Relaxed surfaces of Te5Sc4 (I4/m)

Miller indices refer to the conventional cell with roughly a = 9.2 Å, c = 5.8 Å. A slab's termination, or an adsorbate's site, needn't be the most stable one. Unless it was free, the lattice is the bulk crystal's, which may come from another functional.

A (001) slab (16 Sc and 20 Te atoms), relaxed in r2SCAN:
36
Lattice="9.222 0 0 0 9.222 0 0 0 23.7087" pbc="T T F"
Te 0 0 7.062
Te 3.684 1.774 7.295
Te 7.448 3.684 7.295
Te 1.774 5.538 7.295
Te 5.538 7.448 7.295
Sc 6.471 0.954 7.722
Sc 0.954 2.751 7.722
Sc 8.268 6.471 7.722
Sc 2.751 8.268 7.722
Te 4.611 4.611 10.229
Sc 3.712 1.871 10.269
Sc 7.351 3.712 10.269
Sc 1.871 5.51 10.269
Sc 5.51 7.351 10.269
Te 6.514 0.896 10.492
Te 0.896 2.708 10.492
Te 8.326 6.514 10.492
Te 2.708 8.326 10.492
Te 3.715 1.903 13.217
Te 7.319 3.715 13.217
Te 1.903 5.507 13.217
Te 5.507 7.319 13.217
Sc 6.482 0.899 13.439
Sc 0.899 2.74 13.439
Sc 8.323 6.482 13.439
Sc 2.74 8.323 13.439
Te 0 0 13.48
Sc 3.657 1.86 15.986
Sc 7.362 3.657 15.986
Sc 1.86 5.565 15.986
Sc 5.565 7.362 15.986
Te 6.385 0.927 16.414
Te 0.927 2.837 16.414
Te 8.295 6.385 16.414
Te 2.837 8.295 16.414
Te 4.611 4.611 16.646

A (310) slab (16 Sc and 20 Te atoms), relaxed in r2SCAN:
36
Lattice="5.8724 0 0 2.9362 14.5813 0 0 0 23.7252" pbc="T T F"
Te 2.936 0.024 7.087
Te 2.936 11.631 7.245
Te 5.872 8.869 7.304
Te 5.872 2.809 7.391
Te 2.936 5.806 7.35
Sc 2.936 2.985 7.732
Sc 2.936 8.628 7.703
Sc 5.872 11.742 7.757
Sc 2.936 14.538 7.789
Sc 2.936 5.829 10.224
Sc 5.872 8.776 10.267
Sc 2.936 11.662 10.251
Sc 5.872 2.887 10.359
Te 5.872 5.822 10.365
Te 2.936 2.869 10.521
Te 2.936 8.748 10.524
Te 5.872 11.731 10.516
Te 2.936 14.568 10.534
Te 2.936 0.001 13.201
Te 2.936 5.88 13.204
Te 5.872 8.762 13.191
Te 2.936 11.599 13.209
Te 5.872 2.926 13.36
Sc 5.872 5.862 13.366
Sc 2.936 2.92 13.502
Sc 5.872 11.668 13.475
Sc 2.936 14.554 13.458
Sc 5.872 8.792 15.936
Sc 2.936 0.121 16.022
Sc 2.936 5.764 15.994
Sc 2.936 11.588 15.969
Te 5.872 5.94 16.334
Te 2.936 2.943 16.375
Te 2.936 14.461 16.421
Te 5.872 11.699 16.48
Te 2.936 8.725 16.638

A (100) slab (12 Sc and 15 Te atoms), relaxed in r2SCAN:
27
Lattice="5.8724 0 0 0 9.222 0 0 0 27.8753" pbc="T T F"
Te 0 5.417 7.345
Sc 2.936 5.256 7.869
Te 2.936 2.561 8.413
Sc 0 2.794 8.716
Te 0 0.021 9.274
Sc 0 6.522 10.142
Te 2.936 6.541 10.29
Sc 2.936 3.692 11.201
Te 0 3.782 11.355
Sc 0 0.902 12.014
Te 2.936 0.887 12.051
Te 0 7.374 13.016
Sc 2.936 7.346 13.075
Te 2.936 4.611 13.938
Sc 2.936 1.877 14.8
Te 0 1.848 14.859
Te 2.936 8.335 15.825
Sc 0 8.32 15.861
Te 0 5.44 16.521
Sc 2.936 5.53 16.674
Te 2.936 2.681 17.585
Sc 0 2.7 17.733
Te 0 9.201 18.601
Sc 0 6.428 19.16
Te 2.936 6.661 19.462
Sc 2.936 3.966 20.006
Te 0 3.805 20.53

A (110) slab (16 Sc and 20 Te atoms), relaxed in r2SCAN:
36
Lattice="7.1515 0 0 2.3294 10.7093 0 0 0 27.9419" pbc="T T F"
Te 0.117 0.049 7.454
Te 1.138 3.827 8.666
Te 5.959 9.017 8.685
Sc 2.209 0.994 8.923
Sc 7.307 6.498 9.178
Te 4.718 2.198 9.941
Sc 8.332 10.21 9.863
Te 2.555 7.537 9.958
Sc 3.325 4.741 10.313
Sc 7.128 3.238 11.393
Sc 4.808 8.583 11.431
Te 1.137 0.521 11.493
Te 5.852 5.85 11.482
Sc 8.395 6.992 12.592
Te 7.202 9.689 12.648
Sc 3.604 1.614 12.69
Te 2.357 4.269 12.828
Te 5.928 2.672 13.968
Te 3.553 8.038 13.974
Te 7.123 6.44 15.114
Te 2.279 1.02 15.294
Sc 1.086 3.718 15.35
Sc 5.877 9.096 15.252
Te 8.344 10.188 16.449
Sc 4.673 2.126 16.511
Te 3.629 4.859 16.46
Sc 2.353 7.472 16.549
Sc 6.156 5.968 17.629
Te 6.925 3.173 17.984
Te 4.763 8.511 18.001
Sc 1.148 0.499 18.079
Sc 2.174 4.211 18.763
Sc 7.272 9.716 19.019
Te 3.522 1.692 19.257
Te 8.343 6.882 19.276
Te 9.364 10.661 20.488

A (101) slab (12 Sc and 15 Te atoms), relaxed in r2SCAN:
27
Lattice="7.1515 0 0 1.2055 7.0492 0 0 0 28.7954" pbc="T T F"
Te 7.095 3.901 7.368
Te 3.594 1.836 8.298
Sc 6.138 6.342 8.422
Sc 2.199 4.299 9.095
Te 0.227 0.096 9.267
Sc 5.987 2.661 9.784
Te 4.68 5.194 10.485
Sc 2.46 0.9 10.905
Te 1.124 3.459 11.518
Te 4.832 1.585 12.366
Sc 3.564 4.184 12.996
Te 2.346 6.848 13.327
Sc 7.124 2.399 13.99
Te 5.946 5.015 14.398
Sc 3.562 0.582 14.805
Te 2.395 3.183 15.469
Sc 1.176 5.847 15.799
Te 5.854 1.396 16.43
Te 3.616 6.572 17.278
Sc 1.075 2.082 17.89
Te 7.212 4.837 18.311
Sc 4.699 0.321 19.011
Te 3.308 2.886 19.529
Sc 2.542 5.732 19.7
Sc 5.754 3.689 20.374
Te 7.092 1.145 20.497
Te 4.797 6.13 21.427

A (130) slab (16 Sc and 20 Te atoms), relaxed in r2SCAN with the first 17 atoms held:
36
Lattice="5.8724 0 0 2.9362 14.5813 0 0 0 27.7775" pbc="T T F"
Sc 2.936 4.105 11.574
Te 5.872 4.116 11.579
Sc 2.936 8.148 12.161
Te 5.872 8.143 12.172
Sc 2.936 12.266 12.7
Te 5.872 12.271 12.689
Te 2.936 1.717 13.283
Sc 5.872 1.728 13.288
Te 2.936 5.833 13.889
Te 2.936 9.948 14.495
Sc 5.872 9.937 14.49
Te 2.936 13.975 15.088
Sc 5.872 13.98 15.077
Sc 2.936 3.517 15.617
Te 5.872 3.522 15.605
Te 5.872 7.549 16.199
Sc 2.936 7.56 16.204
Te 5.872 4.475 7.366
Sc 2.936 4.496 7.889
Te 5.872 8.791 8.061
Te 2.936 2.112 9.272
Sc 5.872 2.335 9.442
Sc 5.872 6.498 9.604
Te 2.936 6.482 9.784
Sc 5.872 10.283 10.356
Te 2.936 10.527 10.377
Te 2.936 14.573 10.989
Te 5.872 11.66 16.803
Sc 5.872 1.195 17.127
Te 2.936 1.149 17.524
Sc 5.872 5.467 17.988
Te 2.936 5.082 18.071
Sc 5.872 9.31 18.362
Te 2.936 9.579 18.497
Sc 2.936 7.182 19.849
Te 5.872 7.143 20.443
